Relaxed point defects in CaZnOS (P63mc)

Each is one defect in a periodic cell, named by the atoms that it adds and removes. Nearby atoms may have rearranged, and its site needn't be the most stable one. Unless it was free, the lattice is the bulk crystal's, which may come from another functional.

Pb in place of one Ca atom (Ca13O14PbS14Zn14, charge +2), relaxed in r2SCAN:
56
Lattice="-7.5003 -6.4954 0 -9.3753 3.2477 0 0 0 -11.3339" pbc="T T T"
Ca -11.266 -4.362 -11.32
Ca -13.109 -1.099 -11.324
Ca -9.369 -1.058 -11.33
Ca -1.902 -1.092 -11.329
Ca -7.472 2.172 -11.321
O -7.503 -6.297 -10.645
O -9.212 -3.342 -10.648
O -5.798 -3.34 -10.649
O -13.108 -3.245 -10.643
O -11.248 -0.001 -10.647
O -7.508 0.016 -10.648
O -3.765 -0.022 -10.648
Zn -7.503 -6.437 -8.692
Zn -9.334 -3.274 -8.692
Zn -5.684 -3.271 -8.694
Zn -13.123 -3.239 -8.736
Zn -11.246 -0.004 -8.74
Zn -7.494 0.003 -8.741
Zn -3.758 -0.017 -8.74
S -11.241 -4.329 -7.866
S -13.143 -1.062 -7.87
S -9.373 -1.098 -7.863
S -1.858 -1.074 -7.865
S -7.509 2.176 -7.863
S -5.629 -1.092 -7.849
S -7.504 -4.327 -7.749
Ca -9.378 -5.413 -5.684
Ca -15.001 -2.164 -5.685
Ca -11.263 -2.157 -5.708
Ca -7.499 -2.164 -5.672
Ca -3.737 -2.155 -5.694
Ca -9.375 1.069 -5.701
Ca -5.625 1.088 -5.677
O -9.393 -3.241 -4.987
O -5.608 -3.241 -4.984
O -11.249 -0.002 -4.968
O -9.375 3.233 -4.988
O -13.137 -3.24 -4.942
O -7.492 -0.008 -4.94
O -3.743 0.014 -4.936
Zn -13.058 -3.259 -3.058
Zn -9.414 -3.243 -3.109
Zn -5.584 -3.239 -3.104
Zn -11.243 -0.014 -3.072
Zn -3.807 -0.045 -3.053
Zn -7.509 0.064 -3.053
Zn -9.37 3.196 -3.108
S -9.329 -5.403 -2.113
S -15.044 -2.152 -2.113
S -11.24 -2.172 -2.094
S -7.503 -2.216 -2.133
S -3.75 -2.178 -2.101
S -9.382 1.078 -2.103
S -5.632 1.089 -2.108
Pb -7.505 -4.327 -0.199
Ca -5.648 -1.06 -0.004

Pb in place of one Ca atom (Ca13O14PbS14Zn14), loosely relaxed in r2SCAN:
56
Lattice="-7.5003 -6.4954 0 -9.3753 3.2477 0 0 0 -11.3339" pbc="T T T"
Pb -7.504 -4.331 -11.309
O -13.142 -3.253 -10.636
O -9.476 -3.189 -10.584
O -5.525 -3.194 -10.591
O -11.251 -0.002 -10.636
O -7.485 -0.009 -10.64
O -3.751 0.009 -10.639
O -9.383 3.129 -10.587
Zn -13.122 -3.247 -8.734
Zn -9.398 -3.241 -8.685
Zn -5.609 -3.236 -8.693
Zn -11.248 -0.009 -8.734
Zn -7.485 0.002 -8.738
Zn -3.757 -0.014 -8.738
Zn -9.383 3.223 -8.689
S -11.258 -4.343 -7.803
S -7.498 -4.33 -7.814
S -13.115 -1.091 -7.8
S -9.364 -1.065 -7.803
S -5.625 -1.074 -7.794
S -1.891 -1.09 -7.799
S -7.49 2.167 -7.803
Ca -9.383 -5.417 -5.67
Ca -14.994 -2.169 -5.668
Ca -11.244 -2.159 -5.696
Ca -7.501 -2.154 -5.664
Ca -3.749 -2.173 -5.682
Ca -9.384 1.089 -5.689
Ca -5.624 1.084 -5.698
O -13.106 -3.251 -4.994
O -9.379 -3.247 -4.983
O -5.626 -3.248 -4.98
O -11.248 -0.002 -4.968
O -7.505 0.023 -4.996
O -3.764 -0.012 -4.989
O -0.001 0.001 -4.978
Zn -7.502 -6.493 -3.077
Zn -13.098 -3.255 -3.098
Zn -9.385 -3.247 -3.081
Zn -5.628 -3.242 -3.078
Zn -11.241 -0.012 -3.071
Zn -7.508 0.039 -3.1
Zn -3.771 -0.02 -3.093
S -9.412 -5.431 -2.201
S -14.968 -2.187 -2.205
S -3.751 -2.177 -2.152
S -7.506 -2.122 -2.208
S -5.627 1.081 -2.158
S -11.248 -2.172 -2.143
S -9.383 1.09 -2.148
Ca -11.274 -4.329 -0.022
Ca -13.104 -1.096 -0.023
Ca -9.376 -1.06 -0.02
Ca -5.613 -1.07 -0.037
Ca -1.897 -1.1 -0.024
Ca -7.497 2.146 -0.026

Pb in place of one Ca atom (Ca13O14PbS14Zn14, charge -2), loosely relaxed in r2SCAN:
56
Lattice="-7.5003 -6.4954 0 -9.3753 3.2477 0 0 0 -11.3339" pbc="T T T"
Ca -11.2 -4.344 -11.298
Ca -13.167 -1.171 -11.302
Ca -9.374 -1.059 -11.301
Pb -7.462 -4.467 -11.136
O -9.383 2.528 -10.855
O -13.111 -3.327 -10.634
O -11.322 -0.107 -10.624
O -7.437 -0.105 -10.623
O -3.772 -0.006 -10.638
O -9.455 -3.16 -10.497
O -5.484 -3.158 -10.51
Zn -7.356 -6.31 -9.113
Zn -13.165 -3.272 -8.731
Zn -7.485 0.018 -8.718
Zn -3.731 -0.02 -8.728
Zn -11.266 0.071 -8.726
Zn -5.735 -3.313 -8.629
Zn -9.312 -3.216 -8.605
S -1.822 -1.007 -7.855
S -11.25 -4.315 -7.81
S -13.134 -1.092 -7.806
S -9.396 -0.993 -7.782
S -5.606 -1.05 -7.781
S -7.524 2.189 -7.816
S -7.54 -4.037 -7.385
Ca -3.761 -2.162 -5.754
Ca -5.614 1.105 -5.774
Ca -9.375 -5.376 -5.662
Ca -11.252 -2.152 -5.745
Ca -15.021 -2.147 -5.668
Ca -9.402 1.14 -5.723
Ca -7.509 -2.115 -5.444
O -13.102 -3.243 -5.02
O -11.277 -0.001 -5.016
O -3.767 -0.017 -5.024
O -7.498 0.124 -5.034
O -7.517 -6.472 -4.94
O -9.457 -3.217 -4.886
O -5.569 -3.239 -4.915
Zn -13.091 -3.281 -3.124
Zn -11.269 -0.06 -3.121
Zn -3.746 -0.049 -3.13
Zn -7.497 0.06 -3.137
Zn -9.389 -3.269 -2.986
Zn -5.642 -3.306 -3.017
Zn -0.016 -0.006 -3.03
S -7.5 -2.089 -2.261
S -9.409 1.025 -2.254
S -9.443 -5.469 -2.184
S -14.943 -2.247 -2.197
S -3.758 -2.216 -2.164
S -5.591 1.05 -2.189
S -11.273 -2.181 -2.103
Ca -1.986 -1.233 -0.085
Ca -7.41 2.003 -0.123
Ca -5.606 -1.131 -0.049

Pb in place of one Ca atom (Ca13O14PbS14Zn14, charge -1, atomic moments summing to 0.5 μB), relaxed in r2SCAN:
56
Lattice="-7.5003 -6.4954 0 -9.3753 3.2477 0 0 0 -11.3339" pbc="T T T"
Pb -7.451 -4.384 -11.191
O -9.402 2.899 -10.651
O -13.129 -3.266 -10.642
O -9.486 -3.155 -10.552
O -5.413 -3.107 -10.578
O -11.256 -0.034 -10.638
O -7.464 -0.029 -10.633
O -3.75 0.026 -10.643
Zn -7.493 -6.413 -8.791
Zn -5.655 -3.268 -8.701
Zn -13.126 -3.239 -8.739
Zn -9.354 -3.243 -8.662
Zn -11.253 0.021 -8.737
Zn -7.49 0.02 -8.731
Zn -3.761 -0.016 -8.741
S -11.255 -4.333 -7.805
S -13.115 -1.081 -7.795
S -5.631 -1.07 -7.789
S -1.873 -1.057 -7.811
S -9.369 -1.046 -7.794
S -7.503 2.197 -7.813
S -7.509 -4.282 -7.613
Ca -11.234 -2.155 -5.711
Ca -3.755 -2.17 -5.7
Ca -9.387 1.112 -5.71
Ca -5.622 1.097 -5.74
Ca -9.382 -5.401 -5.639
Ca -14.996 -2.162 -5.638
Ca -7.499 -2.14 -5.609
O -7.505 -6.492 -4.957
O -13.088 -3.249 -5.012
O -9.391 -3.23 -4.951
O -5.611 -3.239 -4.954
O -11.25 0.004 -4.99
O -3.777 -0.014 -5.016
O -7.504 0.066 -5.023
Zn -13.09 -3.256 -3.114
Zn -11.241 -0.016 -3.092
Zn -7.511 0.04 -3.124
Zn -3.76 -0.016 -3.117
Zn -7.505 -6.479 -3.049
Zn -9.354 -3.259 -3.045
Zn -5.648 -3.261 -3.047
S -9.425 -5.44 -2.2
S -14.95 -2.204 -2.207
S -3.749 -2.185 -2.179
S -7.5 -2.095 -2.222
S -9.388 1.082 -2.176
S -5.616 1.082 -2.182
S -11.239 -2.168 -2.148
Ca -5.6 -1.058 -0.073
Ca -1.935 -1.147 -0.06
Ca -7.475 2.109 -0.057
Ca -11.238 -4.317 -0.021
Ca -13.102 -1.109 -0.033
Ca -9.36 -1.06 -0.02

Pb in place of one Ca atom (Ca13O14PbS14Zn14, charge +1, atomic moments summing to 0.8 μB), loosely relaxed in r2SCAN:
56
Lattice="-7.5003 -6.4954 0 -9.3753 3.2477 0 0 0 -11.3339" pbc="T T T"
O -7.508 -6.456 -10.601
O -9.339 -3.266 -10.607
O -5.662 -3.271 -10.609
O -13.122 -3.25 -10.645
O -11.25 -0.002 -10.643
O -7.497 0.006 -10.649
O -3.76 -0.01 -10.648
Zn -7.507 -6.491 -8.671
Zn -9.363 -3.25 -8.676
Zn -5.642 -3.255 -8.678
Zn -13.119 -3.245 -8.739
Zn -11.249 -0.011 -8.738
Zn -7.488 0.004 -8.744
Zn -3.761 -0.016 -8.742
S -11.246 -4.337 -7.836
S -7.5 -4.333 -7.78
S -13.127 -1.083 -7.831
S -9.366 -1.075 -7.831
S -5.63 -1.084 -7.822
S -1.882 -1.087 -7.83
S -7.494 2.171 -7.831
Ca -9.382 -5.412 -5.674
Ca -14.997 -2.168 -5.672
Ca -11.252 -2.158 -5.704
Ca -7.5 -2.157 -5.662
Ca -3.744 -2.165 -5.69
Ca -9.38 1.081 -5.694
Ca -5.625 1.085 -5.69
O -13.116 -3.247 -4.971
O -9.387 -3.242 -4.983
O -5.616 -3.245 -4.985
O -11.249 -0.003 -4.969
O -7.501 0.014 -4.969
O -3.756 -0.002 -4.966
O -9.378 3.242 -4.989
Zn -13.082 -3.258 -3.079
Zn -9.393 -3.243 -3.092
Zn -5.615 -3.244 -3.095
Zn -11.242 -0.014 -3.073
Zn -3.782 -0.023 -3.074
Zn -7.51 0.055 -3.076
Zn -9.375 3.237 -3.098
S -9.379 -5.419 -2.17
S -14.995 -2.176 -2.173
S -7.502 -2.154 -2.183
S -11.243 -2.175 -2.119
S -3.756 -2.178 -2.133
S -9.387 1.094 -2.129
S -5.629 1.083 -2.132
Ca -11.268 -4.349 -0.01
Pb -7.503 -4.332 -0.044
Ca -13.105 -1.099 -0.012
Ca -9.373 -1.056 -0.016
Ca -5.633 -1.067 -0.026
Ca -1.902 -1.098 -0.018
Ca -7.485 2.161 -0.014
